Relaxed surfaces of BaPtSb (P63/mmc)

Miller indices refer to the conventional cell with roughly a = 4.6 Å, c = 19.8 Å. A slab's termination, or an adsorbate's site, needn't be the most stable one. Unless it was free, the lattice is the bulk crystal's, which may come from another functional.

A (10-14) slab (16 Ba, 16 Pt and 16 Sb atoms), relaxed in r2SCAN:
48
Lattice="4.5732 0 0 0 25.3262 0 0 0 26.1348" pbc="T T F"
Sb 0 19.992 7.947
Sb 2.287 13.739 8.042
Pt 2.287 1.215 8.393
Pt 0 7.598 8.439
Ba 0 3.771 8.491
Ba 2.287 10.186 8.52
Ba 0 16.477 8.469
Ba 2.287 22.713 8.452
Sb 0 0.127 8.702
Sb 2.287 6.51 8.721
Pt 0 12.889 8.93
Pt 2.287 19.209 8.93
Pt 2.287 4.966 10.839
Pt 0 23.926 10.83
Sb 2.287 17.58 11.01
Sb 0 11.327 11.055
Ba 2.287 1.375 11.519
Ba 0 20.354 11.537
Ba 0 7.715 11.571
Ba 2.287 14.034 11.628
Sb 0 4.163 11.997
Sb 2.287 23.157 11.987
Pt 2.287 10.408 12.053
Pt 0 16.783 12.085
Pt 2.287 21.483 14.05
Pt 0 2.531 14.082
Sb 2.287 8.777 14.138
Sb 0 15.109 14.148
Ba 0 24.232 14.507
Ba 2.287 5.224 14.563
Ba 0 11.565 14.616
Ba 2.287 17.912 14.598
Sb 2.287 1.612 15.08
Sb 0 20.686 15.124
Pt 0 7.973 15.295
Pt 2.287 14.34 15.305
Pt 2.287 0.05 17.204
Pt 0 19.057 17.205
Sb 0 6.43 17.414
Sb 2.287 12.812 17.433
Ba 0 2.753 17.615
Ba 2.287 9.169 17.644
Pt 2.287 5.342 17.696
Pt 0 11.724 17.741
Ba 0 15.553 17.683
Ba 2.287 21.789 17.666
Sb 0 24.526 18.093
Sb 2.287 18.274 18.188

A (11-28) slab (28 Ba, 28 Pt and 28 Sb atoms), relaxed in r2SCAN:
84
Lattice="7.921 0 0 0 26.9271 0 0 0 25.9054" pbc="T T F"
Sb 5.264 2.06 7.913
Sb 5.442 8.766 7.901
Sb 2.657 15.524 7.913
Sb 2.479 22.229 7.901
Ba 4.028 5.412 7.989
Ba 4.043 12.076 8.022
Ba 3.893 18.876 7.989
Ba 3.878 25.54 8.022
Pt 2.767 1.639 8.346
Pt 5.154 15.102 8.346
Pt 2.935 8.457 8.424
Pt 4.986 21.921 8.424
Sb 1.039 0.132 9.537
Pt 6.348 0.313 9.522
Sb 1.185 6.869 9.508
Sb 6.882 13.596 9.537
Pt 1.573 13.776 9.522
Sb 6.736 20.333 9.508
Ba 0.047 3.549 9.571
Pt 6.498 7.064 9.587
Ba 0.202 10.292 9.64
Ba 7.874 17.013 9.571
Pt 1.423 20.527 9.587
Ba 7.719 23.756 9.64
Pt 2.563 5.404 11.213
Pt 5.438 12.126 11.182
Pt 5.358 18.868 11.213
Pt 2.483 25.589 11.182
Ba 3.845 2.053 11.292
Sb 5.242 5.416 11.262
Ba 4.021 8.811 11.329
Sb 2.766 12.22 11.326
Ba 4.076 15.517 11.292
Sb 2.679 18.88 11.262
Ba 3.9 22.275 11.329
Sb 5.155 25.684 11.326
Sb 1.227 3.855 12.926
Pt 1.399 10.604 12.922
Sb 6.694 17.319 12.926
Pt 6.522 24.068 12.922
Ba 7.779 0.518 12.953
Pt 6.522 3.896 12.984
Ba 0 7.25 12.953
Sb 6.694 10.645 12.98
Ba 0.142 13.982 12.953
Pt 1.399 17.36 12.984
Ba 0 20.714 12.953
Sb 1.227 24.109 12.98
Sb 5.155 2.28 14.58
Ba 3.9 5.689 14.577
Sb 2.679 9.084 14.643
Ba 4.076 12.447 14.614
Sb 2.766 15.744 14.58
Ba 4.021 19.152 14.577
Sb 5.242 22.548 14.643
Ba 3.845 25.911 14.614
Pt 2.483 2.374 14.723
Pt 5.358 9.096 14.692
Pt 5.438 15.838 14.723
Pt 2.563 22.56 14.692
Ba 7.719 4.208 16.265
Pt 1.423 7.437 16.319
Ba 7.874 10.951 16.334
Ba 0.202 17.672 16.265
Pt 6.498 20.9 16.319
Ba 0.047 24.414 16.334
Pt 6.348 0.724 16.383
Sb 1.039 0.904 16.369
Sb 6.736 7.631 16.398
Pt 1.573 14.187 16.383
Sb 6.882 14.368 16.369
Sb 1.185 21.095 16.398
Pt 4.986 6.043 17.482
Pt 2.935 19.506 17.482
Pt 5.154 12.861 17.559
Pt 2.767 26.325 17.559
Ba 3.878 2.424 17.883
Ba 3.893 9.088 17.917
Ba 4.043 15.888 17.883
Ba 4.028 22.552 17.917
Sb 2.479 5.735 18.005
Sb 2.657 12.44 17.992
Sb 5.442 19.198 18.005
Sb 5.264 25.904 17.992

A (10-13) slab (16 Ba, 16 Pt and 16 Sb atoms), relaxed in r2SCAN with the first 21 atoms held:
48
Lattice="4.5732 0 0 2.2866 23.0568 0 0 0 29.6582" pbc="T T F"
Sb 4.573 16.154 12.141
Ba 2.287 18.975 12.297
Sb 4.573 21.796 12.453
Sb 2.287 9.927 13.019
Ba 4.573 12.701 13.146
Pt 2.287 15.519 13.3
Pt 4.573 3.651 13.866
Ba 2.287 6.426 13.994
Pt 4.573 9.201 14.123
Pt 4.573 20.39 14.688
Ba 4.573 0.152 14.843
Sb 2.287 2.925 14.97
Sb 2.287 14.113 15.536
Ba 4.573 16.934 15.691
Sb 2.287 19.755 15.847
Sb 4.573 7.886 16.413
Ba 2.287 10.66 16.54
Pt 4.573 13.479 16.694
Pt 2.287 1.61 17.26
Ba 4.573 4.385 17.388
Pt 2.287 7.161 17.517
Pt 2.287 0.772 8.019
Sb 2.287 18.119 8.8
Ba 4.573 20.922 8.977
Sb 4.573 0.818 9.101
Sb 4.573 11.906 9.674
Ba 2.287 14.699 9.757
Pt 4.573 17.453 9.848
Ba 4.573 8.455 10.651
Pt 2.287 11.198 10.701
Pt 2.287 5.864 10.967
Pt 2.287 22.443 11.284
Ba 2.287 2.162 11.406
Sb 4.573 4.846 11.496
Pt 2.287 18.397 18.139
Ba 4.573 21.2 18.167
Sb 4.573 0.875 18.353
Sb 4.573 12.266 19.05
Ba 2.287 14.957 18.962
Sb 4.573 17.704 19.283
Pt 2.287 11.274 19.611
Ba 4.573 8.722 19.831
Sb 2.287 6.016 19.909
Pt 4.573 4.994 20.444
Ba 2.287 2.399 20.694
Pt 2.287 22.686 20.663
Ba 2.287 19.466 21.33
Sb 4.573 22.067 21.766

A (0001) slab (8 Ba, 8 Pt and 8 Sb atoms), relaxed in r2SCAN:
24
Lattice="4.5732 0 0 0 7.921 0 0 0 35.5598" pbc="T T F"
Ba 0 7.744 8.403
Sb 0 2.717 10.097
Pt 2.287 1.266 10.234
Pt 0 5.281 10.516
Sb 2.287 6.546 10.594
Ba 2.287 3.878 12.806
Ba 0 0.072 12.884
Sb 2.287 6.584 15.238
Pt 2.287 1.308 15.322
Sb 0 2.66 15.328
Pt 0 5.295 15.346
Ba 2.287 3.973 17.805
Ba 0 7.908 17.755
Sb 2.287 1.301 20.232
Pt 0 2.653 20.238
Pt 2.287 6.586 20.214
Sb 0 5.298 20.322
Ba 2.287 3.888 22.676
Ba 0 0.082 22.754
Sb 0 5.336 24.966
Pt 2.287 6.6 25.044
Pt 0 2.694 25.325
Sb 2.287 1.244 25.463
Ba 2.287 4.137 27.156
